Relaxed structures from a DFT study of a vacancy of O in TiO2 (I41/amd)

They can include metastable forms, forms that only their symmetry keeps from distorting, and reference structures, such as a clean host or a free molecule. Many lattices were held, and may come from another functional. Learned potentials proposed many of the starting structures, and made any amorphous part.

A supercell with the defect (107 O and 54 Ti atoms, charge +2), relaxed in r2SCAN:
161
Lattice="-3.7775 7.5551 9.5809 -7.5551 3.7775 -9.5809 -13.2214 -1.8888 4.7904" pbc="T T T"
O -15.124 2.823 -6.391
O -11.35 2.813 -6.376
O -7.557 2.844 -6.323
Ti -13.238 2.828 -5.981
Ti -9.488 2.851 -5.955
Ti -5.633 2.834 -5.941
O -13.221 4.714 -5.58
O -9.451 4.725 -5.567
O -16.995 2.826 -4.003
O -13.221 2.834 -3.991
O -9.465 2.848 -3.963
O -5.649 2.838 -3.966
O -9.436 6.605 -4.018
Ti -16.999 4.71 -3.601
Ti -13.238 4.722 -3.599
Ti -9.424 4.732 -3.574
O -15.108 4.723 -3.182
O -11.335 4.729 -3.152
O -7.558 4.728 -3.17
O -13.227 8.439 -1.67
O -9.435 8.432 -1.67
O -1.842 0.848 -1.598
O -16.989 0.933 -1.585
O -13.225 0.932 -1.601
O -9.44 0.94 -1.592
O -5.65 0.935 -1.587
O -20.773 4.718 -1.639
O -17 4.719 -1.608
O -13.216 4.738 -1.59
O -9.453 4.739 -1.582
O -5.664 4.719 -1.592
Ti -11.336 8.271 -1.364
Ti -15.109 0.949 -1.189
Ti -11.344 0.889 -1.228
Ti -7.543 0.94 -1.181
Ti -3.761 0.934 -1.192
Ti -11.337 4.619 -1.222
Ti -18.868 4.722 -1.189
Ti -15.108 4.735 -1.19
Ti -7.548 4.724 -1.178
O -18.886 2.839 -0.774
O -15.11 2.841 -0.79
O -11.336 2.801 -0.781
O -7.55 2.834 -0.783
O -3.728 2.827 -0.806
O -18.886 6.61 -0.801
O -15.12 6.618 -0.789
O -7.543 6.613 -0.787
O -11.338 6.594 -0.631
O -11.335 9.476 -0.03
O -15.123 0.944 0.795
O -11.328 0.886 0.791
O -7.552 0.937 0.795
O -3.787 0.941 0.787
O -18.887 4.729 0.788
O -15.074 4.737 0.795
O -7.605 4.728 0.805
O -15.091 8.509 0.786
O -11.322 4.613 0.857
Ti -11.318 2.682 1.24
Ti -18.885 2.843 1.21
Ti -15.122 2.833 1.184
Ti -7.557 2.828 1.196
Ti -3.78 2.831 1.179
Ti -22.619 6.59 1.158
Ti -18.871 6.616 1.189
Ti -15.102 6.624 1.194
Ti -7.574 6.623 1.191
Ti -15.111 10.384 1.205
Ti -11.328 6.325 1.299
Ti -11.329 10.624 1.354
O -13.222 2.826 1.599
O -9.442 2.782 1.609
O -5.668 2.835 1.59
O -17 2.851 1.602
O -20.759 6.629 1.581
O -16.984 6.62 1.599
O -13.175 6.716 1.602
O -9.491 6.71 1.598
O -13.229 10.447 1.664
O -11.377 -1.046 3.187
O -11.332 2.84 3.188
O -7.555 2.815 3.186
O -3.775 2.827 3.169
O -15.113 2.882 3.178
O -18.886 6.609 3.176
O -15.098 6.626 3.178
O -11.331 6.566 3.229
O -7.571 6.609 3.171
Ti -13.227 -0.66 3.492
Ti -13.238 2.983 3.545
Ti -9.45 -0.956 3.596
Ti -16.997 2.837 3.594
Ti -9.433 2.834 3.602
Ti -5.67 2.82 3.575
Ti -1.908 2.82 3.571
Ti -20.776 6.612 3.581
Ti -17.003 6.614 3.588
Ti -9.431 6.63 3.626
Ti -5.671 6.604 3.568
Ti -13.236 6.687 3.607
O -13.231 1.053 3.93
O -9.479 0.93 3.994
O -17.001 4.729 3.993
O -9.433 4.721 3.993
O -5.685 4.714 3.964
O -13.226 4.779 3.998
O -20.796 8.488 4.001
O -17.011 8.497 4.005
O -13.208 8.524 4.024
O -9.444 8.505 4.022
O -13.215 -0.917 5.428
O -17.006 2.831 5.573
O -9.442 2.825 5.578
O -5.671 2.825 5.561
O -13.219 2.865 5.57
O -20.8 6.618 5.575
O -17.003 6.611 5.578
O -13.222 6.637 5.597
O -9.441 6.615 5.588
O -5.667 6.603 5.558
Ti -5.702 4.716 5.939
Ti -13.212 1.048 6.015
Ti -17.016 4.726 5.969
Ti -9.448 4.714 5.978
Ti -13.213 4.774 6.017
Ti -20.782 8.494 5.997
Ti -17.015 8.498 5.986
Ti -13.207 8.526 6.03
Ti -9.438 8.503 6.014
O -3.776 4.71 6.317
O -15.1 0.926 6.371
O -11.336 0.932 6.379
O -18.905 4.731 6.377
O -15.116 4.727 6.381
O -11.331 4.733 6.39
O -7.567 4.735 6.372
O -18.895 8.501 6.399
O -15.113 8.49 6.402
O -11.322 8.513 6.41
O -7.54 8.499 6.409
O -22.662 8.549 6.456
O -17.01 4.706 7.96
O -13.22 4.729 7.968
O -9.438 4.721 7.969
Ti -15.125 4.696 8.34
Ti -11.318 4.723 8.382
Ti -7.549 4.726 8.37
O -15.091 2.817 8.75
O -18.892 6.605 8.783
O -15.11 6.583 8.773
O -11.329 6.609 8.791
O -7.531 6.602 8.792
O -15.124 4.697 10.346
O -11.32 4.723 10.364
Ti -18.899 6.59 10.746
Ti -15.093 6.532 10.766
Ti -11.326 6.606 10.78
O -17 6.653 11.143
O -13.232 6.596 11.192
O -9.445 6.611 11.193
